Relaxed structures: amorphous Fe64P14B11Si11

A learned potential made each cell by melting and quenching, and DFT then relaxed it at 0 K.

A cell of the glass, with its volume free (B11Fe63P13Si11), relaxed in r2SCAN:
98
Lattice="10.3246 0 0 0 10.3246 0 0 0 10.3246" pbc="T T T"
Fe 3.137 0.734 0.091
Fe 0.422 4.31 0.308
P 3.08 2.982 0.462
Fe 1.105 8.496 0.507
P 4.426 6.461 0.686
Fe 8.523 7.327 0.903
Fe 6.564 5.574 1.045
P 0.918 6.352 1.346
Fe 5.565 1.324 1.389
Fe 9.22 2.223 1.365
Si 8.652 4.578 1.425
Fe 9.21 10.015 1.417
Fe 1.35 2.301 1.534
Si 4.316 9.503 1.455
Si 5.009 3.764 1.552
Fe 6.687 9.434 1.568
Si 1.682 10.274 1.78
B 7.586 0.883 2.028
Fe 2.905 7.587 1.966
Fe 2.742 4.737 2.07
Fe 7.092 2.866 2.385
Si 6.676 7.406 2.575
Fe 3.524 1.312 2.703
Fe 0.381 4.607 2.711
Fe 4.862 5.91 2.85
B 0.006 2.609 3.093
Fe 8.703 6.272 3.121
B 1.77 3.087 3.338
P 10.199 9.496 3.397
Fe 4.87 8.621 3.609
Fe 6.027 0.702 3.675
Fe 8.798 1.342 3.705
Fe 1.197 1.027 3.798
Fe 7.784 9.257 3.826
Fe 5.213 3.387 3.851
Fe 8.584 3.957 3.99
Fe 2.186 9.04 3.97
P 6.618 5.308 4.052
Si 3.251 6.882 4.243
B 7.04 2.388 4.474
Fe 2.482 4.675 4.52
Si 0.066 5.63 4.72
Fe 3.073 2.309 4.804
Si 3.946 0.075 4.927
Fe 9.621 7.989 4.915
Fe 0.483 3.234 4.992
Fe 5.582 6.932 5.436
Fe 8.16 6.12 5.519
Fe 9.998 0.228 5.637
Fe 7.401 0.874 5.839
B 1.263 1.709 5.767
Fe 5.939 9.34 5.83
Fe 5.237 1.818 5.892
Si 8.851 2.497 5.925
P 4.333 4.016 5.917
B 7.537 7.962 5.926
Fe 6.776 3.965 5.968
P 1.124 8.716 6.045
B 8.274 9.463 6.016
Fe 3.513 8.27 6.194
B 1.16 4.681 6.268
Fe 2.208 0.228 6.38
Fe 3.023 5.806 6.508
Fe 0.691 6.624 6.748
Fe 9.373 4.531 6.802
Fe 2.41 3.155 6.979
Fe 9.442 8.337 7.332
Fe 0.312 2.232 7.559
Fe 7.114 6.662 7.586
Fe 4.118 0.019 7.811
Fe 8.924 0.584 7.833
B 9.238 6.318 7.793
Si 6.38 1.08 7.875
Fe 5.043 3.328 7.93
P 5.174 8.206 7.855
Fe 7.835 2.872 7.996
Fe 7.267 9.141 8.004
P 2.257 7.033 8.329
Fe 0.94 4.71 8.354
P 6.565 4.699 8.376
Fe 4.581 6.067 8.419
Fe 1.458 9.162 8.419
P 2.096 1.088 8.465
P 3.195 4.113 8.919
B 8.384 7.486 9.073
Fe 8.455 5.258 9.382
Fe 0.118 6.832 9.423
P 9.449 2.844 9.453
Fe 9.517 9.211 9.526
Si 4.961 1.836 9.581
Fe 5.594 9.834 9.737
Fe 6.27 7.397 9.83
Fe 3.647 8.316 9.76
Fe 0.406 0.884 10.024
Fe 7.688 0.898 10.08
Fe 2.544 5.91 10.102
B 7.603 9.004 10.137
Fe 6.833 3.36 10.314

A cell of the glass, with its volume free (B11Fe65P15Si11), relaxed in r2SCAN:
102
Lattice="10.4274 0 0 0 10.4274 0 0 0 10.4274" pbc="T T T"
Fe 8.716 3.499 0.028
Fe 5.225 1.376 0.117
Fe 1.681 2.993 0.149
Fe 0.162 5.051 0.096
Si 4.44 7.615 0.183
Fe 2.468 5.754 0.415
Fe 8.749 7.337 0.528
B 8.499 0.072 0.714
B 6.901 2.646 0.733
P 0.674 7.324 0.722
Fe 2.604 0.583 0.797
Fe 4.82 5.346 0.832
B 3.597 2.356 0.879
B 8.478 1.787 1.057
Fe 0.078 9.613 1.135
B 3.282 3.993 1.211
Fe 2.509 8.548 1.172
Fe 7.2 5.147 1.323
B 9.155 4.722 1.694
B 1.623 4.25 1.813
Fe 6.276 7.428 1.763
Fe 4.864 9.467 1.756
Fe 5.255 3.251 1.94
Fe 6.729 0.826 1.989
Fe 10.353 3.077 2.084
Fe 8.085 9.072 2.123
P 0.875 1.046 2.152
P 4.33 1.136 2.407
Fe 0.385 5.775 2.402
Fe 7.894 3.094 2.484
Fe 2.587 2.522 2.722
Fe 9.123 0.793 2.789
P 5.108 6.058 2.937
Si 8.543 6.841 2.878
Fe 3.146 5.086 2.97
Fe 0.309 8.171 2.997
Fe 2.347 10.022 3.225
Fe 3.835 7.959 3.53
P 6.456 4.061 3.796
Fe 8.839 4.777 3.809
Si 6.338 8.6 3.758
P 1.939 6.586 3.903
B 7.513 10.337 3.855
Fe 1.014 4.075 4.031
Fe 5.153 0.091 4.173
Fe 0.839 1.379 4.392
Fe 7.081 1.831 4.44
Si 9.383 2.651 4.434
Fe 8.715 8.657 4.442
Fe 6.751 6.307 4.524
Si 3.731 3.685 4.671
Fe 10.211 6.539 4.825
P 0.372 9.526 4.832
Fe 3.152 1.408 5.02
Fe 4.344 6.046 5.091
P 3.29 9.573 5.338
Fe 8.992 0.477 5.415
Fe 1.836 7.888 5.614
P 5.25 1.772 5.735
Fe 5.092 8.272 5.753
Fe 5.806 3.895 5.899
P 7.887 4.833 5.88
Fe 2.185 5.184 5.864
P 1.568 2.846 6.093
Fe 10.137 4.43 6.146
Si 7.301 8.08 6.276
P 7.719 1.712 6.748
Fe 9.626 8.654 6.791
Fe 9.987 2.191 6.93
B 4.284 5.074 6.871
Fe 4.694 10.415 6.972
Fe 3.543 3.106 7.066
Fe 8.848 6.361 7.097
P 0.716 6.525 7.078
Si 3.56 7.105 7.096
Fe 6.392 5.997 7.45
Fe 2.495 9.587 7.59
P 0.041 0.095 7.74
Fe 7.371 10.064 7.692
Fe 8.068 3.667 7.838
B 5.265 4.134 7.932
Fe 5.845 2.093 7.963
Fe 5.423 8.351 8.252
Fe 1.532 1.793 8.388
Fe 1.825 4.789 8.481
Si 7.916 7.889 8.643
Si 3.724 1.275 8.699
B 5.696 0.132 8.848
P 10.33 3.342 8.935
Fe 4.237 5.791 8.903
Fe 10.278 7.132 9.032
Fe 2.401 7.592 9.183
Si 8.401 5.513 9.306
Fe 9.186 9.629 9.395
Fe 7.495 1.245 9.637
Fe 3.902 3.517 9.585
Si 1.375 9.762 9.641
Fe 6.337 4.01 9.676
Fe 3.95 9.674 9.707
Fe 6.43 6.647 9.895
Fe 10.201 1.276 10.29
Fe 6.693 9.314 10.361

A cell of the glass, with its volume free (B11Fe63P13Si11), relaxed in r2SCAN:
98
Lattice="10.2489 0 0 0 10.2489 0 0 0 10.2489" pbc="T T T"
Fe 4.213 8.764 0.135
Fe 8.312 2.41 0.222
Fe 0.626 3.331 0.153
Si 5.02 3.928 0.322
Fe 5.636 6.25 0.349
P 8.997 4.509 0.4
Si 6.768 8.301 0.525
Fe 8.193 6.451 0.792
Fe 7.851 0.169 0.914
Fe 5.547 1.476 0.987
B 1.248 1.625 1.21
Fe 3.174 2.576 1.251
Fe 0.365 6.508 1.252
Fe 2.924 6.879 1.292
P 3.587 0.333 1.445
Si 2.208 4.746 1.359
Fe 1.685 9.3 1.415
Fe 7.075 4.101 1.847
P 9.907 9.987 1.819
P 4.852 7.573 2.074
Fe 9.679 1.941 2.218
B 1.325 3.073 2.286
B 5.038 3.068 2.257
Fe 8.47 8.256 2.351
Fe 9.741 4.56 2.554
Si 7.019 1.776 2.654
Fe 4.678 5.185 2.651
Si 6.925 6.436 2.707
Fe 5.996 9.557 2.697
P 1.583 7.613 2.951
Fe 1.85 1.07 3.06
Fe 4.559 1.243 3.297
Fe 3.368 9.132 3.357
Fe 3.229 3.447 3.504
Fe 8.423 0.177 3.631
Fe 1.662 5.341 3.751
Fe 0.571 9.427 3.91
Fe 9.87 6.996 3.971
Fe 8.466 2.907 4.098
Fe 5.717 3.32 4.193
Fe 4.987 7.188 4.249
Fe 0.773 3.107 4.26
B 9.899 1.394 4.356
Fe 7.138 8.115 4.517
Fe 7.025 5.222 4.658
Si 6.359 0.347 4.854
P 3.03 1.609 4.871
Si 9.492 4.889 4.954
Fe 2.55 7.473 5.008
Fe 4.002 5.157 5.135
P 8.976 9.026 5.354
B 2.317 9.553 5.399
Fe 4.552 9.217 5.595
Fe 1.014 0.927 5.724
P 7.16 2.749 5.809
Fe 8.448 0.929 6.005
Fe 2.355 3.427 6.016
Fe 1.173 5.726 6.232
Fe 8.721 6.915 6.214
B 4.138 7.1 6.224
Fe 0.687 8.294 6.165
Fe 6.113 6.659 6.376
Fe 9.893 3.023 6.468
Fe 5.728 4.101 6.817
Fe 3.224 0.814 6.854
Fe 6.885 9.15 7.021
Fe 5.825 1.307 7.064
Si 7.736 5.117 7.209
P 4.002 2.923 7.471
Fe 3.729 5.431 7.456
B 9.889 1.108 7.561
Fe 2.661 7.858 7.617
P 1.179 9.92 7.566
Fe 9.281 9.2 7.687
Fe 7.964 2.939 7.813
P 1.158 4.11 7.914
P 4.524 9.762 7.978
Fe 1.486 1.968 8.116
Si 10.219 7.115 8.196
B 5.911 5.752 8.316
Fe 5.055 7.651 8.28
Fe 8.132 0.772 8.65
Fe 9.514 4.967 8.563
Fe 7.652 7.1 8.633
B 9.741 2.473 8.715
B 7.729 9.096 9.053
Si 6.304 2.319 9.201
Fe 2.48 10.013 9.225
Fe 4.066 1.518 9.271
Fe 1.609 5.767 9.307
Fe 2.947 3.72 9.37
Fe 7.035 4.549 9.481
P 3.738 6.236 9.525
Fe 6.06 10.123 9.479
Fe 0.115 0.742 9.925
Si 1.603 7.986 9.858
B 2.07 1.703 9.97
Fe 9.407 8.574 10.203

A cell of the glass, with its volume free (B11Fe65P15Si11), relaxed in r2SCAN:
102
Lattice="10.3885 0 0 0 10.3885 0 0 0 10.3885" pbc="T T T"
B 0.337 9.706 0.086
Fe 7.215 2.017 0.243
Fe 7.229 7.742 0.239
Fe 8.555 10.302 0.307
P 2.708 9.005 0.541
P 2.313 2.464 0.573
Fe 3.883 0.58 0.687
Si 0.039 3.896 1.103
Fe 4.778 8.363 1.121
Fe 3.678 4.27 1.236
B 6.62 9.376 1.227
P 5.919 3.761 1.388
Fe 8.104 4.129 1.351
Fe 1.183 0.51 1.542
Fe 0.881 8.058 1.571
Fe 5.791 5.969 1.661
Fe 9.319 1.946 1.813
Fe 1.602 5.431 1.94
P 3.641 6.525 2.131
Si 8.943 8.765 2.115
Fe 8.174 6.341 2.215
Fe 7.419 0.44 2.352
Fe 5.103 1.997 2.364
B 7.314 2.418 2.451
Si 5.176 10.051 2.683
Fe 1.4 2.795 2.768
Fe 2.817 9.44 2.779
Fe 6.772 8.282 2.926
P 3.081 1.28 3.049
Si 10.207 6.716 3.349
Fe 9.669 4.225 3.397
P 0.038 1.018 3.602
Fe 6.843 3.94 3.677
Fe 2.047 7.011 3.654
Fe 4.517 7.832 3.828
Fe 0.43 9.163 3.827
Si 6.411 6.198 3.886
Fe 4.199 5.098 3.988
Fe 8.563 2.045 4.201
P 1.787 4.631 4.204
Fe 8.288 9.724 4.269
Fe 6.225 1.243 4.378
B 5.944 9.442 4.667
Fe 4.155 0.061 4.792
Fe 3.037 2.791 4.764
Fe 8.549 5.797 4.773
Fe 1.785 0.637 5.105
P 5.199 3.33 5.105
Si 2.556 8.77 5.051
B 8.37 3.779 5.228
Fe 6.798 7.827 5.45
Si 9.493 7.916 5.368
Fe 0.384 3.135 5.46
B 4.998 6.561 5.521
Fe 0.454 5.82 5.744
Fe 2.908 6.525 5.8
Fe 9.945 0.557 5.919
P 7.733 0.693 5.991
Fe 6.396 5.128 6.017
B 4.35 5.073 6.186
B 8.98 2.397 6.332
Fe 4.605 8.441 6.308
Fe 6.881 2.668 6.393
Fe 4.274 1.803 6.526
B 2.103 2.018 6.604
Fe 0.894 8.821 6.677
Fe 2.534 4.157 6.876
Fe 8.369 9.119 6.878
Si 7.973 6.587 6.952
Fe 5.88 10.297 7.057
B 1.164 0.568 7.237
Fe 8.667 4.335 7.189
Fe 3.014 10.144 7.175
B 2.847 7.976 7.435
Fe 5.042 3.876 7.728
P 0.343 4.586 7.788
Fe 0.265 2.305 7.868
Fe 4.334 6.361 7.851
Fe 9.947 7.226 7.932
Fe 6.33 7.954 8.014
Fe 1.874 6.25 8.059
Fe 8.269 1.305 8.246
Fe 10.084 10.029 8.467
Fe 2.849 2.366 8.562
P 6.951 3.17 8.618
P 4.455 0.792 8.651
Fe 6.849 5.493 8.755
Fe 4.119 8.836 8.976
P 7.944 9.168 8.967
Fe 1.52 8.358 9.106
P 3.568 4.605 9.21
Fe 1.892 0.411 9.463
Fe 9.117 3.663 9.553
Fe 1.45 4.218 9.687
P 5.334 6.933 9.819
Fe 6.087 10.259 9.874
Si 10.096 1.508 10.041
Fe 4.844 2.653 10.044
Si 8.64 5.894 10.23
Si 0.734 6.348 10.23
Fe 9.575 8.053 10.248
Fe 3.143 6.558 10.342
